Relaxed structures from a DFT study of C on Si's site at the perfect 60° dislocation in Si (Fd-3m)

They can include metastable forms and reference structures, such as a clean host or a free molecule. Learned potentials proposed many of the starting structures, and made any amorphous part.

The defect in the dipole's cell (CSi575), relaxed in r2SCAN:
576
Lattice="18.2425 -18.9558 -1.0481 21.6862 18.9558 0.6063 0 0 15.3992" pbc="T T T"
Si 23.847 -0.413 -0.19
Si 26.006 0.382 -0.236
Si 17.636 -2.76 -0.059
Si 19.814 -16.202 0.006
Si 22.102 -15.401 0.02
Si 22.267 -5.925 0.049
Si 15.484 -3.595 0.008
Si 22.146 -3.56 -0.048
Si 24.373 -2.744 -0.042
Si 15.475 -15.435 0.063
Si 15.634 -13.082 0.132
Si 22.272 -13.032 0.07
Si 24.547 -12.267 0.111
Si 17.84 -12.25 0.087
Si 17.891 -9.889 0.105
Si 24.596 -9.872 0.108
Si 20.103 -9.083 0.081
Si 13.501 -6.83 0.145
Si 20.053 -6.719 0.051
Si 26.847 -6.642 0.119
Si 15.644 -5.948 0.087
Si 29.114 -3.312 0.063
Si 11.299 -3.175 0.145
Si 13.54 -9.149 0.174
Si 26.851 -9.067 0.166
Si 29.102 -5.752 0.186
Si 11.341 -9.88 0.341
Si 31.525 -2.643 0.345
Si 10.893 -0.927 0.332
Si 32.215 -0.332 0.438
Si 9.127 -6.141 0.481
Si 38.774 -0.428 0.503
Si 34.49 0.391 0.511
Si 6.911 -6.783 0.603
Si 9.143 -3.854 0.587
Si 34.942 2.728 0.724
Si 4.983 -2.747 0.754
Si 30.794 3.838 0.893
Si 33.024 6.769 0.877
Si 5.429 -0.411 0.967
Si 7.706 0.312 1.038
Si 1.13 0.411 0.968
Si 30.811 6.124 0.998
Si 8.398 2.623 1.132
Si 28.596 9.866 1.14
Si 29.038 0.916 1.154
Si 28.64 3.165 1.34
Si 10.843 3.297 1.341
Si 10.841 5.754 1.293
Si 26.44 6.815 1.336
Si 13.076 9.094 1.297
Si 26.397 9.134 1.307
Si 24.297 13.066 1.347
Si 17.68 5.911 1.432
Si 24.306 5.915 1.388
Si 13.089 6.657 1.35
Si 19.893 6.705 1.43
Si 19.837 9.069 1.398
Si 15.339 9.868 1.369
Si 22.049 9.871 1.375
Si 22.092 12.232 1.392
Si 15.381 12.261 1.365
Si 17.653 13.021 1.405
Si 17.786 15.39 1.441
Si 24.448 15.418 1.415
Si 15.627 2.729 1.496
Si 22.323 2.738 1.539
Si 17.838 3.545 1.516
Si 24.479 3.555 1.461
Si 20.085 16.186 1.462
Si 13.982 -0.455 1.676
Si 20.557 -0.417 1.725
Si 27.187 -0.306 1.749
Si 16.122 0.39 1.665
Si 22.737 0.396 1.73
Si 18.752 -15.4 1.944
Si 18.777 -3.565 1.877
Si 25.558 -3.5 1.938
Si 14.383 -2.806 1.929
Si 20.97 -2.763 1.861
Si 16.515 -16.24 1.966
Si 18.927 -13.039 2.001
Si 21.166 -12.237 1.996
Si 21.22 -9.869 2.006
Si 16.797 -9.096 2.036
Si 23.459 -9.08 2.023
Si 16.742 -6.741 2.012
Si 23.425 -6.7 1.986
Si 18.928 -5.926 1.968
Si 25.66 -5.884 2.023
Si 12.368 -3.903 2.049
Si 27.794 -2.611 1.956
Si 14.575 -12.261 2.066
Si 14.612 -9.924 2.095
Si 27.973 -9.918 2.11
Si 30.228 -6.617 2.136
Si 12.436 -6.186 2.123
Si 32.517 -5.882 2.243
Si 10.237 -9.162 2.304
Si 32.631 -3.497 2.277
Si 34.973 -2.764 2.344
Si 31.163 0.71 2.262
Si 10.23 -6.861 2.366
Si 35.489 -0.434 2.432
Si 8.12 -2.95 2.547
Si 37.759 0.379 2.451
Si 5.861 -5.964 2.552
Si 5.931 -3.636 2.649
Si 33.953 3.613 2.667
Si 10.845 -0.894 2.778
Si 31.751 2.933 2.76
Si 34.055 5.944 2.773
Si 2.176 -0.4 2.894
Si 4.468 0.405 2.934
Si 8.565 -0.668 2.958
Si 4.947 2.742 2.993
Si 29.718 6.826 2.975
Si 29.699 9.13 3.036
Si 7.296 3.466 3.059
Si 7.418 5.858 3.092
Si 27.552 6.047 3.243
Si 9.708 6.603 3.197
Si 11.96 9.908 3.22
Si 25.308 9.934 3.226
Si 12.151 2.629 3.322
Si 14.283 5.889 3.3
Si 16.522 6.693 3.342
Si 23.201 6.711 3.315
Si 16.479 9.073 3.304
Si 23.139 9.07 3.292
Si 18.719 9.859 3.321
Si 18.766 12.228 3.328
Si 25.34 12.261 3.258
Si 21.006 13.027 3.326
Si 25.567 2.785 3.418
Si 14.397 3.503 3.381
Si 21.189 3.551 3.447
Si 27.649 3.722 3.373
Si 21.013 5.91 3.362
Si 21.167 15.389 3.379
Si 23.415 16.219 3.366
Si 12.693 0.309 3.502
Si 19.004 2.745 3.462
Si 17.236 -0.421 3.633
Si 19.404 0.397 3.625
Si 23.936 -0.397 3.687
Si 26.101 0.477 3.685
Si 22.126 -3.555 3.818
Si 17.655 -2.764 3.797
Si 24.342 -2.742 3.841
Si 19.816 -16.199 3.858
Si 15.462 -15.432 3.9
Si 22.099 -15.395 3.87
Si 22.269 -13.029 3.92
Si 17.839 -12.251 3.935
Si 20.102 -9.083 3.93
Si 20.055 -6.718 3.898
Si 15.645 -5.954 3.942
Si 22.27 -5.922 3.898
Si 15.503 -3.598 3.853
Si 11.221 -2.995 3.858
Si 15.629 -13.077 3.971
Si 24.544 -12.266 3.959
Si 17.89 -9.889 3.954
Si 24.593 -9.874 3.957
Si 26.848 -9.074 4.016
Si 13.515 -6.869 4.049
Si 26.841 -6.65 3.972
Si 29.09 -5.761 4.032
Si 29.085 -3.313 3.987
Si 13.545 -9.18 4.053
Si 11.339 -9.904 4.196
Si 31.501 -2.642 4.185
Si 32.053 -0.306 4.203
Si 9.135 -6.095 4.318
Si 34.396 0.408 4.321
Si 6.921 -6.757 4.445
Si 9.134 -3.796 4.411
Si 38.795 -0.434 4.363
Si 5.001 -2.748 4.621
Si 34.92 2.733 4.559
Si 33.015 6.742 4.736
Si 1.123 0.416 4.816
Si 30.802 3.781 4.771
Si 5.525 -0.423 4.858
Si 30.802 6.08 4.862
Si 7.872 0.29 4.975
Si 8.43 2.626 4.994
Si 28.6 9.889 4.984
Si 26.427 6.856 5.132
Si 26.394 9.167 5.127
Si 10.857 3.3 5.2
Si 10.847 5.751 5.15
Si 24.304 5.928 5.242
Si 13.097 6.641 5.21
Si 13.088 9.064 5.165
Si 15.344 9.859 5.224
Si 22.048 9.873 5.223
Si 22.091 12.236 5.244
Si 15.391 12.25 5.221
Si 24.301 13.063 5.209
Si 15.614 2.734 5.343
Si 28.718 2.981 5.328
Si 24.465 3.568 5.339
Si 17.675 5.909 5.283
Si 19.89 6.704 5.282
Si 19.834 9.07 5.25
Si 17.663 13.013 5.26
Si 17.824 15.378 5.309
Si 24.454 15.419 5.281
Si 20.104 16.181 5.321
Si 22.314 2.746 5.389
Si 17.834 3.54 5.365
Si 13.85 -0.499 5.498
Si 16.017 0.382 5.499
Si 20.569 -0.417 5.565
Si 22.736 0.404 5.561
Si 18.782 -3.568 5.741
Si 20.972 -2.762 5.731
Si 27.253 -0.331 5.687
Si 16.501 -16.235 5.81
Si 18.744 -15.403 5.794
Si 21.163 -12.24 5.848
Si 23.421 -6.705 5.839
Si 18.936 -5.927 5.82
Si 12.296 -3.735 5.81
Si 25.554 -3.51 5.807
Si 14.386 -2.808 5.763
Si 18.922 -13.042 5.852
Si 14.593 -12.275 5.922
Si 21.217 -9.871 5.857
Si 16.802 -9.094 5.887
Si 23.456 -9.084 5.874
Si 16.751 -6.738 5.863
Si 12.388 -6.061 5.938
Si 25.656 -5.892 5.879
Si 27.794 -2.64 5.902
Si 14.63 -9.948 5.955
Si 27.974 -9.913 5.962
Si 30.229 -6.612 5.982
Si 10.24 -9.144 6.144
Si 32.516 -5.873 6.084
Si 32.633 -3.483 6.116
Si 10.222 -6.841 6.205
Si 34.973 -2.758 6.185
Si 35.452 -0.422 6.243
Si 31.369 0.65 6.222
Si 37.74 0.383 6.283
Si 5.878 -5.958 6.406
Si 8.181 -2.949 6.42
Si 29.093 0.88 6.407
Si 5.975 -3.627 6.511
Si 33.998 3.621 6.533
Si 31.813 2.932 6.634
Si 34.073 5.948 6.629
Si 2.155 -0.395 6.73
Si 4.428 0.417 6.748
Si 4.946 2.748 6.836
Si 29.709 6.844 6.816
Si 8.765 -0.724 6.916
Si 7.296 3.481 6.901
Si 7.417 5.868 6.939
Si 29.702 9.146 6.877
Si 9.707 6.609 7.047
Si 27.574 3.889 7.137
Si 27.503 6.172 7.059
Si 23.142 9.08 7.143
Si 11.961 9.913 7.07
Si 25.325 9.911 7.085
Si 25.358 12.248 7.113
Si 12.153 2.598 7.182
Si 14.393 3.494 7.241
Si 14.279 5.883 7.164
Si 21.018 5.911 7.213
Si 16.518 6.688 7.196
Si 23.203 6.725 7.167
Si 16.477 9.068 7.159
Si 18.716 9.857 7.176
Si 18.762 12.226 7.187
Si 21.001 13.023 7.18
Si 21.157 15.385 7.243
Si 23.399 16.223 7.218
Si 19.003 2.746 7.312
Si 25.58 2.761 7.269
Si 21.188 3.55 7.302
Si 17.228 -0.416 7.448
Si 12.755 0.282 7.426
Si 23.85 -0.412 7.533
Si 19.408 0.398 7.457
Si 17.635 -2.759 7.64
Si 26.004 0.396 7.55
Si 19.814 -16.202 7.709
Si 22.102 -15.401 7.722
Si 15.484 -3.595 7.707
Si 22.145 -3.557 7.686
Si 24.371 -2.74 7.719
Si 15.477 -15.434 7.764
Si 15.635 -13.082 7.833
Si 22.272 -13.032 7.771
Si 24.547 -12.267 7.812
Si 17.841 -12.249 7.787
Si 17.891 -9.889 7.806
Si 24.595 -9.872 7.809
Si 20.103 -9.082 7.782
Si 13.501 -6.831 7.844
Si 20.054 -6.718 7.752
Si 26.847 -6.642 7.828
Si 15.643 -5.948 7.786
Si 22.268 -5.923 7.752
Si 11.299 -3.175 7.842
Si 13.539 -9.15 7.873
Si 26.851 -9.067 7.868
Si 29.103 -5.755 7.885
Si 29.117 -3.316 7.927
Si 11.34 -9.883 8.04
Si 31.531 -2.643 8.043
Si 10.892 -0.927 8.029
Si 32.222 -0.334 8.143
Si 9.127 -6.14 8.18
Si 38.772 -0.428 8.215
Si 34.494 0.392 8.211
Si 6.911 -6.783 8.302
Si 9.143 -3.854 8.285
Si 34.944 2.728 8.425
Si 4.982 -2.746 8.455
Si 30.792 3.829 8.597
Si 33.023 6.766 8.578
Si 5.428 -0.41 8.668
Si 7.705 0.312 8.738
Si 1.129 0.411 8.675
Si 30.809 6.118 8.7
Si 8.398 2.623 8.834
Si 28.597 9.867 8.839
Si 29.046 0.904 8.851
Si 28.635 3.154 9.041
Si 10.843 3.296 9.043
Si 10.841 5.753 8.999
Si 26.439 6.817 9.035
Si 13.075 9.096 9.032
Si 26.397 9.136 9.006
Si 24.297 13.067 9.047
Si 17.679 5.912 9.132
Si 24.3 5.93 9.092
Si 13.089 6.658 9.069
Si 19.891 6.707 9.13
Si 19.836 9.07 9.099
Si 15.34 9.866 9.075
Si 22.048 9.874 9.074
Si 22.091 12.234 9.094
Si 15.381 12.258 9.07
Si 17.652 13.021 9.114
Si 24.447 15.419 9.117
Si 15.625 2.73 9.197
Si 22.318 2.741 9.243
Si 17.835 3.547 9.215
Si 24.468 3.575 9.171
Si 17.782 15.391 9.179
Si 20.082 16.186 9.184
Si 13.979 -0.455 9.374
Si 20.552 -0.414 9.431
Si 16.118 0.391 9.364
Si 22.732 0.399 9.442
Si 27.26 -0.384 9.525
Si 18.748 -15.4 9.646
Si 18.765 -3.566 9.581
Si 14.38 -2.806 9.626
Si 20.952 -2.762 9.573
Si 16.509 -16.241 9.67
Si 18.926 -13.039 9.702
Si 21.167 -12.235 9.697
Si 21.222 -9.867 9.707
Si 16.795 -9.097 9.736
Si 23.461 -9.074 9.724
Si 16.74 -6.743 9.712
Si 23.424 -6.696 9.687
Si 18.924 -5.927 9.668
Si 25.657 -5.877 9.729
Si 12.366 -3.903 9.746
Si 25.631 -3.499 9.7
Si 14.574 -12.263 9.766
Si 14.611 -9.925 9.795
Si 27.975 -9.903 9.816
Si 12.435 -6.186 9.822
Si 30.197 -6.53 9.876
Si 32.504 -5.878 9.94
Si 10.237 -9.162 10.003
Si 32.534 -3.501 10.014
Si 27.965 -2.731 9.969
Si 31.16 0.708 9.959
Si 10.23 -6.861 10.065
Si 34.917 -2.76 10.074
Si 35.465 -0.438 10.144
Si 8.122 -2.95 10.246
Si 37.744 0.378 10.16
Si 5.862 -5.963 10.251
Si 5.934 -3.636 10.347
Si 33.953 3.611 10.367
Si 10.846 -0.894 10.475
Si 31.754 2.927 10.465
Si 34.055 5.942 10.473
Si 2.178 -0.398 10.597
Si 4.47 0.407 10.636
Si 8.566 -0.668 10.658
Si 4.949 2.745 10.694
Si 29.717 6.827 10.674
Si 29.698 9.13 10.735
Si 7.298 3.471 10.761
Si 7.421 5.865 10.794
Si 27.552 6.049 10.941
Si 9.709 6.612 10.9
Si 25.308 9.935 10.925
Si 11.944 9.958 10.947
Si 12.151 2.629 11.023
Si 14.285 5.886 11.007
Si 16.522 6.694 11.045
Si 23.195 6.721 11.017
Si 16.48 9.074 11.008
Si 23.138 9.077 10.993
Si 18.72 9.858 11.024
Si 18.765 12.227 11.034
Si 25.341 12.262 10.958
Si 21.006 13.026 11.029
Si 25.566 2.787 11.111
Si 14.397 3.501 11.085
Si 21.183 3.554 11.147
Si 27.647 3.723 11.071
Si 21.011 5.912 11.062
Si 21.173 15.388 11.089
Si 23.42 16.219 11.071
Si 12.691 0.308 11.202
Si 18.999 2.747 11.162
Si 17.228 -0.422 11.332
Si 19.393 0.4 11.325
Si 23.951 -0.398 11.387
Si 26.121 0.48 11.381
Si 22.121 -3.555 11.516
Si 17.642 -2.765 11.497
Si 24.341 -2.748 11.544
Si 19.818 -16.195 11.558
Si 15.445 -15.443 11.6
Si 22.104 -15.387 11.57
Si 22.278 -13.017 11.619
Si 17.834 -12.255 11.634
Si 20.1 -9.085 11.629
Si 20.052 -6.719 11.597
Si 15.642 -5.955 11.642
Si 22.265 -5.922 11.598
Si 15.493 -3.6 11.552
Si 11.221 -2.996 11.556
Si 15.622 -13.085 11.671
Si 24.555 -12.245 11.658
Si 17.887 -9.892 11.654
Si 24.611 -9.843 11.657
Si 26.874 -9.023 11.715
Si 13.513 -6.87 11.749
Si 26.874 -6.57 11.671
Si 29.07 -5.452 11.725
C 29.022 -3.374 11.702
Si 13.543 -9.182 11.753
Si 11.337 -9.905 11.896
Si 31.176 -2.745 11.862
Si 31.931 -0.387 11.899
Si 9.136 -6.095 12.018
Si 34.33 0.373 12.02
Si 6.922 -6.756 12.144
Si 9.135 -3.796 12.11
Si 38.791 -0.434 12.064
Si 5.008 -2.748 12.321
Si 34.897 2.709 12.258
Si 33.014 6.741 12.435
Si 1.123 0.419 12.516
Si 30.801 3.779 12.468
Si 5.529 -0.422 12.557
Si 30.8 6.079 12.561
Si 7.876 0.291 12.675
Si 8.432 2.629 12.693
Si 28.6 9.891 12.683
Si 26.427 6.857 12.83
Si 26.394 9.168 12.826
Si 10.858 3.303 12.901
Si 10.848 5.755 12.85
Si 24.303 5.932 12.937
Si 13.095 6.649 12.911
Si 13.082 9.08 12.865
Si 15.341 9.866 12.923
Si 22.049 9.873 12.926
Si 22.094 12.235 12.945
Si 15.379 12.258 12.921
Si 24.304 13.063 12.909
Si 15.615 2.729 13.043
Si 28.716 2.98 13.024
Si 24.461 3.574 13.026
Si 17.676 5.908 12.984
Si 19.89 6.703 12.983
Si 19.837 9.069 12.951
Si 17.654 13.014 12.96
Si 17.808 15.38 13.01
Si 24.464 15.418 12.98
Si 20.096 16.182 13.021
Si 22.311 2.746 13.084
Si 17.832 3.54 13.066
Si 13.847 -0.5 13.198
Si 16.015 0.379 13.199
Si 22.73 0.403 13.248
Si 27.967 -2.748 13.293
Si 20.563 -0.416 13.257
Si 27.317 -0.395 13.314
Si 18.771 -3.57 13.435
Si 20.957 -2.763 13.42
Si 16.495 -16.237 13.507
Si 18.741 -15.403 13.491
Si 18.922 -13.042 13.55
Si 21.164 -12.238 13.547
Si 23.419 -6.702 13.537
Si 18.933 -5.929 13.519
Si 12.294 -3.735 13.511
Si 25.625 -3.508 13.452
Si 14.382 -2.809 13.465
Si 14.591 -12.276 13.621
Si 21.218 -9.87 13.555
Si 16.8 -9.095 13.587
Si 23.458 -9.079 13.573
Si 16.748 -6.74 13.562
Si 30.2 -6.525 13.642
Si 12.387 -6.061 13.638
Si 25.652 -5.884 13.573
Si 14.628 -9.95 13.654
Si 27.976 -9.897 13.655
Si 10.24 -9.144 13.844
Si 32.501 -5.863 13.785
Si 32.531 -3.48 13.771
Si 10.221 -6.841 13.905
Si 34.919 -2.756 13.859
Si 35.427 -0.427 13.933
Si 31.355 0.648 13.917
Si 37.725 0.382 13.977
Si 5.88 -5.958 14.106
Si 8.184 -2.949 14.12
Si 29.084 0.882 14.111
Si 5.979 -3.627 14.211
Si 33.995 3.619 14.23
Si 31.812 2.93 14.33
Si 34.071 5.947 14.328
Si 2.159 -0.395 14.426
Si 4.431 0.419 14.445
Si 4.949 2.751 14.534
Si 29.708 6.847 14.513
Si 8.768 -0.724 14.616
Si 7.298 3.486 14.599
Si 7.42 5.875 14.637
Si 29.701 9.148 14.575
Si 9.709 6.619 14.743
Si 11.947 9.963 14.743
Si 27.577 3.89 14.832
Si 27.503 6.173 14.757
Si 23.144 9.077 14.843
Si 25.326 9.909 14.785
Si 25.359 12.247 14.813
Si 12.154 2.597 14.881
Si 25.586 2.752 14.935
Si 14.395 3.49 14.938
Si 14.282 5.878 14.856
Si 21.02 5.91 14.912
Si 16.519 6.689 14.894
Si 23.206 6.722 14.867
Si 16.478 9.069 14.856
Si 18.717 9.855 14.873
Si 18.763 12.223 14.882
Si 21.003 13.022 14.878
Si 21.166 15.384 14.933
Si 23.405 16.223 14.911
Si 19.004 2.745 15.012
Si 21.19 3.549 15
Si 17.229 -0.417 15.147
Si 12.756 0.281 15.127
Si 19.408 0.397 15.154
